Relaxed point defects in HfNb2C3 (Immm)

Each is one defect in a periodic cell, named by the atoms that it adds and removes. Nearby atoms may have rearranged, and its site needn't be the most stable one. Unless it was free, the lattice is the bulk crystal's, which may come from another functional.

One interstitial H atom (C24HHf8Nb16), relaxed in r2SCAN with the lattice free:
49
Lattice="0 9.07 -0.0184 6.4293 13.6049 -0.0277 0 -4.5155 -9.6143" pbc="T T T"
Hf 0 0.031 -9.599
Nb 1.725 2.355 -8.095
Nb 4.705 6.89 -8.104
Nb 4.834 11.319 -8.051
C 1.603 0.028 -7.993
C 1.618 4.547 -8.029
Nb 1.595 6.784 -8.042
C 4.812 9.082 -8.038
C 4.826 13.633 -8.021
H 0 1.649 -7.323
C 3.21 6.816 -6.456
C 3.219 11.351 -6.465
C 0 -2.272 -6.402
Nb 0 -0.158 -6.357
C 0 2.308 -6.408
Nb 3.239 4.545 -6.435
Nb 0 4.618 -6.416
Nb 3.19 9.08 -6.445
Hf 1.622 2.272 -4.819
C 1.603 4.529 -4.826
Hf 1.613 6.79 -4.808
C 1.604 9.067 -4.828
C 4.827 9.064 -4.835
Hf 4.816 11.325 -4.818
C 4.825 13.602 -4.838
Hf 4.808 15.877 -4.847
Nb 3.216 13.607 -3.256
Nb 0 0.026 -3.217
C 0 2.267 -3.216
Nb 0 4.502 -3.215
C 0 6.799 -3.19
C 3.215 6.802 -3.208
Nb 3.213 9.072 -3.247
C 3.215 11.337 -3.217
C 4.821 13.605 -1.659
C 4.83 18.145 -1.662
C 1.599 4.54 -1.634
Nb 1.6 6.802 -1.627
C 1.609 9.07 -1.65
Nb 1.614 11.343 -1.614
Nb 4.83 11.337 -1.636
Nb 4.815 15.878 -1.624
Hf 3.204 13.614 -0.052
Hf 0 -0.004 -0.014
C 0 2.27 -0.013
C 0 6.809 -0.019
Hf 3.226 9.079 -0.043
C 3.201 11.347 -0.031
C 3.229 15.882 -0.04
